Relaxed point defects in LaMnSbO6 (P312)

Each is one defect in a periodic cell, named by the atoms that it adds and removes. Nearby atoms may have rearranged, and its site needn't be the most stable one. Unless it was free, the lattice is the bulk crystal's, which may come from another functional.

One O vacancy (La8Mn8O47Sb8), relaxed in r2SCAN+U:
71
Lattice="-10.2598 0 0 5.1299 -8.8853 0 0 0 10.4505" pbc="T T T"
O -3.774 -2.89 1.317
O -6.018 -7.077 1.418
O -0.942 -1.778 1.423
O -0.878 -7.288 1.515
O -3.489 -6.064 1.53
O 1.586 -6.113 1.456
O -0.604 -4.569 1.481
O -8.582 -2.836 1.49
O -6.165 -1.662 1.48
O -8.408 -0.064 1.534
O -3.065 -0.028 1.472
Sb -2.533 -7.439 2.598
Sb 2.647 -7.37 2.578
Mn 0.045 -5.99 2.573
Mn -5.065 -5.932 2.617
Sb 0.023 -3.046 2.581
Mn -7.727 -1.508 2.555
Mn -2.429 -1.457 2.605
Sb -5.065 -2.746 2.709
O -6.71 -5.89 3.551
O -4.499 -4.37 3.601
O -6.788 -2.808 3.617
O -7.002 -0.13 3.632
O 3.418 -8.716 3.73
O 0.986 -7.228 3.65
O -1.472 -6.153 3.692
O 0.695 -4.557 3.654
O -1.626 -2.848 3.656
O -9.255 -1.706 3.657
O -4.077 -1.488 3.732
O -4.018 -7.201 3.842
La -5.042 -8.876 5.195
La -0.044 -8.779 5.229
La -2.58 -4.55 5.183
La 2.56 -4.448 5.208
O -6.064 -7.211 6.735
O 1.531 -6.081 6.713
O -5.766 -4.526 6.725
O -0.663 -4.463 6.716
O -3.464 -2.817 6.732
O -8.614 -2.739 6.722
O -6.114 -1.665 6.729
O -1.016 -1.592 6.717
O -3.27 -0.052 6.731
O -0.956 -7.154 6.751
O -3.571 -6.102 6.786
O -8.277 -0.049 6.762
Sb 2.54 -7.408 7.79
Mn -5.142 -5.948 7.836
Mn -0.032 -5.904 7.805
Sb -5.124 -3 7.811
Sb -0.016 -2.912 7.776
Mn -7.666 -1.489 7.833
Mn -2.588 -1.487 7.787
Sb -2.572 -7.42 7.888
O -4.241 -7.242 8.929
O 0.902 -7.163 8.896
O -6.734 -6.076 8.89
O -1.573 -6.062 8.917
O -4.505 -4.519 8.932
O 0.604 -4.454 8.88
O -6.785 -2.813 8.891
O -1.645 -2.73 8.88
O -4.136 -1.661 8.875
O -9.255 -1.631 8.899
O -6.991 -0.066 8.928
O -1.978 -0.046 8.896
La 2.385 -4.481 10.32
La -2.529 -4.398 10.445
La -5.002 -0.032 10.439
La -0.084 -0.022 10.446
